Relaxed structures from a DFT study of these cases:
- RuO4 adsorbed on a full inhibitor layer of benzenethiol (bound by PhSH → C6H5S* + ½ H2; 5.4 per nm²) on bare Cu(111)
- the reaction [C6H4S]H* + RuO4 → [C6H4S]ORuO2(OH)* at a full inhibitor layer of benzenethiol (bound by PhSH → C6H5S* + ½ H2; 5.4 per nm²) on bare Cu(111)
- the reaction RuO4 → RuO3* + O* at a full inhibitor layer of benzenethiol (bound by PhSH → C6H5S* + ½ H2; 5.4 per nm²) on bare Cu(111)
- RuO4 adsorbed on a full inhibitor layer of benzenethiol (bound by PhSH → C6H5S* + ½ H2; 5.4 per nm²), less one molecule per cell, on bare Cu(111)
- the reaction [C6H5S]* + RuO4 → [C6H5S]ORuO3* at a full inhibitor layer of benzenethiol (bound by PhSH → C6H5S* + ½ H2; 5.4 per nm²), less one molecule per cell, on bare Cu(111)
- the reaction RuO4 → RuO4* (between the inhibitors) at a full inhibitor layer of benzenethiol (bound by PhSH → C6H5S* + ½ H2; 5.4 per nm²), less one molecule per cell, on bare Cu(111)
- the reaction RuO4 → RuO3* + O* at a full inhibitor layer of benzenethiol (bound by PhSH → C6H5S* + ½ H2; 5.4 per nm²), less one molecule per cell, on bare Cu(111)

They can include metastable forms and reference structures, such as a clean host or a free molecule. Learned potentials proposed many of the starting structures, and made any amorphous part.

A slab (C42Cu108H35O4RuS7), relaxed in r2SCAN+rVV10 with the first 54 atoms held:
197
Lattice="13.0813 0 0 -6.5407 11.3288 0 0 0 30" pbc="T T F"
Cu 2.907 0 6
Cu 7.267 0 6
Cu 11.628 0 6
Cu 0.727 1.259 6
Cu 5.087 1.259 6
Cu 9.448 1.259 6
Cu -1.454 2.518 6
Cu 2.907 2.518 6
Cu 7.267 2.518 6
Cu 0.727 3.776 6
Cu 5.087 3.776 6
Cu 9.448 3.776 6
Cu -1.454 5.035 6
Cu 2.907 5.035 6
Cu 7.267 5.035 6
Cu -3.634 6.294 6
Cu 0.727 6.294 6
Cu 5.087 6.294 6
Cu -1.454 7.553 6
Cu 2.907 7.553 6
Cu 7.267 7.553 6
Cu -3.634 8.811 6
Cu 0.727 8.811 6
Cu 5.087 8.811 6
Cu -5.814 10.07 6
Cu -1.453 10.07 6
Cu 2.907 10.07 6
Cu 1.454 0 8.056
Cu 5.814 0 8.056
Cu 10.174 0 8.056
Cu -0.727 1.259 8.056
Cu 3.634 1.259 8.056
Cu 7.994 1.259 8.056
Cu 1.454 2.518 8.056
Cu 5.814 2.518 8.056
Cu 10.174 2.518 8.056
Cu -0.727 3.776 8.056
Cu 3.634 3.776 8.056
Cu 7.994 3.776 8.056
Cu -2.907 5.035 8.056
Cu 1.454 5.035 8.056
Cu 5.814 5.035 8.056
Cu -0.727 6.294 8.056
Cu 3.634 6.294 8.056
Cu 7.994 6.294 8.056
Cu -2.907 7.553 8.056
Cu 1.454 7.553 8.056
Cu 5.814 7.553 8.056
Cu -5.087 8.811 8.056
Cu -0.727 8.811 8.056
Cu 3.634 8.811 8.056
Cu -2.907 10.07 8.056
Cu 1.454 10.07 8.056
Cu 5.814 10.07 8.056
Cu -2.142 8.799 10.021
Cu -4.379 10.086 10.033
Cu 10.883 1.239 10.104
Cu 2.181 1.259 10.105
Cu 6.518 1.252 10.131
Cu -0.012 2.511 10.107
Cu 4.348 2.511 10.099
Cu 8.714 2.497 10.106
Cu 10.893 3.743 10.127
Cu 2.178 3.765 10.122
Cu 6.535 3.765 10.096
Cu 0 5.015 10.084
Cu 4.355 5.033 10.132
Cu 8.711 5.008 10.146
Cu -2.207 6.286 10.141
Cu 2.167 6.279 10.113
Cu 6.53 6.29 10.149
Cu -0.024 7.531 10.127
Cu 4.344 7.549 10.098
Cu 8.689 7.491 10.051
Cu 2.175 8.794 10.109
Cu 6.544 8.803 10.122
Cu -0.011 10.063 10.099
Cu 4.362 10.053 10.141
Cu -2.19 11.307 10.138
Cu 2.166 11.306 10.112
Cu 6.522 11.301 10.101
Cu -3.615 8.767 11.839
Cu 7.187 0.012 12.144
Cu 0.711 1.243 12.092
Cu 9.399 1.216 12.138
Cu 7.233 2.463 12.136
Cu 5.096 3.787 12.122
Cu -1.46 5.02 12.111
Cu 0.65 6.328 12.136
Cu 2.875 7.524 12.149
Cu 0.674 8.74 12.113
Cu 2.893 0.009 12.163
Cu 5.053 1.224 12.185
Cu -1.417 2.518 12.188
Cu 2.856 2.491 12.187
Cu 0.692 3.703 12.158
Cu 9.526 3.738 12.176
Cu 2.962 5.023 12.166
Cu 7.209 5.07 12.176
Cu 9.424 6.242 12.243
Cu 5.101 6.302 12.183
Cu -1.486 7.512 12.231
Cu 7.329 7.565 12.221
Cu 5.171 8.831 12.166
Cu -1.476 10.04 12.174
Cu 2.974 10.036 12.16
Cu -5.796 10.052 12.177
Cu 5.122 11.301 12.174
O -2.473 8.797 13.493
O -4.554 10.425 13.59
S 7.989 3.666 13.833
S 1.381 5.037 13.797
S 1.412 9.966 13.785
S 11.033 1.218 13.929
S 4.488 7.596 13.928
S 4.254 2.327 13.98
Ru -4.233 8.595 14.255
O -3.654 6.61 14.383
H -2.235 10.798 14.665
H 6.871 1.178 14.917
H 5.085 4.904 14.893
H -6.105 11.194 14.855
S -2.25 6.144 15.058
C 11.71 0.846 15.541
C 3.994 1.425 15.5
H 0.384 2.95 15.504
C 7.898 2.987 15.472
C 5.1 6.975 15.483
H -0.669 8.884 15.472
C 1.376 9.554 15.507
C 4.102 0.039 15.562
C 1.411 4.84 15.556
O 7.817 8.657 15.579
C 12.913 0.165 15.707
C 7.285 1.763 15.73
C 5.262 5.608 15.698
H 3.411 10.165 15.788
H 2.413 6.719 15.883
C 0.855 3.698 16.13
C 0.203 9.079 16.089
H 8.899 4.691 16.283
C 2.015 5.822 16.341
H 5.232 8.948 16.329
C 2.519 9.786 16.268
H 10.018 1.759 16.5
C 8.438 3.743 16.508
C 5.319 7.886 16.514
C 10.951 1.233 16.646
H 3.652 3.238 16.602
C 3.743 2.161 16.656
H 8.529 7.016 16.738
C -2.489 6.377 16.784
H -2.562 9.636 16.815
C -2.606 10.72 16.778
C 7.205 1.311 17.042
C 5.627 5.157 16.959
C -6.281 11.185 16.994
H 5.749 4.095 17.129
H -5.351 10.646 17.116
H 6.715 0.366 17.247
H -0.479 5.715 17.164
C -3.691 6.805 17.355
C 0.935 3.529 17.506
C 0.176 8.877 17.462
C -1.41 6.041 17.606
C 2.483 9.55 17.635
C 2.106 5.627 17.713
C 8.364 3.279 17.813
C 5.683 7.421 17.771
C 3.706 0.119 17.94
C 11.388 0.914 17.923
C 3.615 1.505 17.873
H -0.736 8.534 17.932
H 0.511 2.638 17.95
C 5.832 6.058 17.999
C 12.581 0.218 18.102
C 7.741 2.064 18.083
C 1.309 9.108 18.235
H 3.372 9.733 18.227
C 1.573 4.481 18.295
H 2.597 6.38 18.319
H 8.79 3.88 18.61
H 5.861 8.139 18.565
C -3.778 6.94 18.736
H 10.786 1.211 18.775
H 3.431 2.088 18.769
H -2.949 10.935 18.889
H 6.119 5.693 18.979
C -1.528 6.142 18.982
H 7.672 1.698 19.101
H 6.384 11.297 19.1
H 8.37 7.287 19.165
H 1.274 8.941 19.305
H 1.649 4.332 19.366
H -0.681 5.871 19.602
C -2.706 6.61 19.558
H -2.791 6.706 20.634

A slab (C42Cu108H35O4RuS7), relaxed in r2SCAN+rVV10 with the first 54 atoms held:
197
Lattice="13.0813 0 0 -6.5407 11.3288 0 0 0 30" pbc="T T F"
Cu 2.907 0 6
Cu 7.267 0 6
Cu 11.628 0 6
Cu 0.727 1.259 6
Cu 5.087 1.259 6
Cu 9.448 1.259 6
Cu -1.454 2.518 6
Cu 2.907 2.518 6
Cu 7.267 2.518 6
Cu 0.727 3.776 6
Cu 5.087 3.776 6
Cu 9.448 3.776 6
Cu -1.454 5.035 6
Cu 2.907 5.035 6
Cu 7.267 5.035 6
Cu -3.634 6.294 6
Cu 0.727 6.294 6
Cu 5.087 6.294 6
Cu -1.454 7.553 6
Cu 2.907 7.553 6
Cu 7.267 7.553 6
Cu -3.634 8.811 6
Cu 0.727 8.811 6
Cu 5.087 8.811 6
Cu -5.814 10.07 6
Cu -1.453 10.07 6
Cu 2.907 10.07 6
Cu 1.454 0 8.056
Cu 5.814 0 8.056
Cu 10.174 0 8.056
Cu -0.727 1.259 8.056
Cu 3.634 1.259 8.056
Cu 7.994 1.259 8.056
Cu 1.454 2.518 8.056
Cu 5.814 2.518 8.056
Cu 10.174 2.518 8.056
Cu -0.727 3.776 8.056
Cu 3.634 3.776 8.056
Cu 7.994 3.776 8.056
Cu -2.907 5.035 8.056
Cu 1.454 5.035 8.056
Cu 5.814 5.035 8.056
Cu -0.727 6.294 8.056
Cu 3.634 6.294 8.056
Cu 7.994 6.294 8.056
Cu -2.907 7.553 8.056
Cu 1.454 7.553 8.056
Cu 5.814 7.553 8.056
Cu -5.087 8.811 8.056
Cu -0.727 8.811 8.056
Cu 3.634 8.811 8.056
Cu -2.907 10.07 8.056
Cu 1.454 10.07 8.056
Cu 5.814 10.07 8.056
Cu -2.142 8.8 10.022
Cu -4.379 10.087 10.033
Cu 10.883 1.24 10.105
Cu 2.18 1.259 10.104
Cu 6.518 1.253 10.132
Cu -0.012 2.511 10.108
Cu 4.348 2.512 10.099
Cu 8.714 2.497 10.107
Cu 10.893 3.743 10.128
Cu 2.177 3.766 10.122
Cu 6.535 3.765 10.096
Cu 0 5.016 10.083
Cu 4.355 5.033 10.132
Cu 8.711 5.008 10.146
Cu -2.206 6.287 10.141
Cu 2.167 6.279 10.114
Cu -0.024 7.531 10.127
Cu 4.345 7.549 10.099
Cu 8.688 7.49 10.051
Cu 2.175 8.794 10.11
Cu 6.544 8.803 10.124
Cu -0.011 10.064 10.098
Cu 4.362 10.052 10.141
Cu -2.19 11.308 10.138
Cu 2.167 11.306 10.113
Cu 6.522 11.301 10.101
Cu 6.531 6.29 10.15
Cu -3.616 8.767 11.839
Cu 7.187 0.013 12.144
Cu 0.71 1.244 12.092
Cu 9.4 1.216 12.14
Cu 7.233 2.465 12.136
Cu 5.095 3.787 12.122
Cu -1.46 5.021 12.111
Cu 0.648 6.329 12.135
Cu 0.676 8.742 12.112
Cu 2.894 0.01 12.162
Cu 5.053 1.225 12.185
Cu -1.416 2.518 12.191
Cu 2.853 2.493 12.184
Cu 0.691 3.707 12.159
Cu 9.526 3.737 12.177
Cu 2.962 5.023 12.167
Cu 7.209 5.068 12.178
Cu 9.424 6.241 12.242
Cu 5.101 6.303 12.184
Cu -1.487 7.514 12.232
Cu 2.875 7.523 12.15
Cu 7.329 7.565 12.222
Cu 5.172 8.83 12.168
Cu -1.476 10.042 12.174
Cu 2.973 10.034 12.162
Cu -5.795 10.052 12.18
Cu 5.122 11.3 12.174
O -2.473 8.804 13.492
O -4.552 10.431 13.593
S 7.993 3.66 13.837
S 1.379 5.041 13.798
S 1.409 9.968 13.787
S 11.03 1.212 13.931
S 4.481 7.594 13.932
S 4.245 2.326 13.978
Ru -4.234 8.603 14.256
O -3.652 6.615 14.379
H -2.238 10.804 14.678
H 6.837 1.185 14.916
H 5.077 4.891 14.871
H -6.084 11.228 14.855
S -2.251 6.152 15.059
C 11.697 0.816 15.542
C 3.973 1.432 15.5
H 0.302 2.968 15.471
C 7.904 2.97 15.472
C 5.094 6.957 15.481
H -0.697 8.919 15.466
C 1.364 9.538 15.505
C 4.089 0.048 15.571
C 1.381 4.828 15.555
O 7.816 8.652 15.58
C 12.917 0.164 15.707
C 7.265 1.759 15.729
C 5.257 5.588 15.683
H 3.413 10.095 15.788
H 2.43 6.676 15.913
C 0.789 3.695 16.111
C 0.179 9.088 16.083
H 8.953 4.644 16.284
H 5.231 8.921 16.346
C 2.512 9.735 16.267
C 2.004 5.785 16.357
H 9.969 1.655 16.501
C 8.465 3.711 16.509
C 5.316 7.858 16.521
C 10.916 1.156 16.646
H 3.607 3.25 16.59
C 3.707 2.174 16.65
H 8.503 6.977 16.729
C -2.503 6.38 16.784
H -2.575 9.651 16.832
C -2.623 10.734 16.79
C 5.624 5.124 16.938
C 7.179 1.305 17.041
C -6.282 11.169 16.992
H 5.749 4.06 17.096
H -5.34 10.652 17.112
H 6.671 0.37 17.244
H -0.479 5.766 17.172
C -3.716 6.783 17.35
C 0.85 3.508 17.485
C 0.147 8.878 17.456
C -1.42 6.067 17.611
C 2.471 9.49 17.632
C 2.076 5.571 17.728
C 8.382 3.246 17.813
C 5.681 7.379 17.773
C 3.678 0.139 17.946
C 11.349 0.823 17.922
C 3.577 1.524 17.87
H 0.398 2.624 17.916
H -0.772 8.557 17.924
C 5.831 6.014 17.987
C 12.559 0.158 18.099
C 7.732 2.045 18.082
C 1.287 9.074 18.23
H 3.365 9.643 18.224
C 1.507 4.433 18.291
H 2.581 6.304 18.346
H 8.824 3.835 18.61
H 5.86 8.089 18.574
C -3.812 6.914 18.731
H 10.729 1.085 18.772
H 3.382 2.11 18.761
H -2.98 10.96 18.897
H 6.121 5.639 18.962
C -1.546 6.162 18.987
H 7.655 1.68 19.1
H 6.359 11.227 19.095
H 8.329 7.242 19.157
H 1.247 8.9 19.299
H 1.568 4.27 19.361
H -0.697 5.908 19.61
C -2.738 6.604 19.557
H -2.83 6.694 20.633
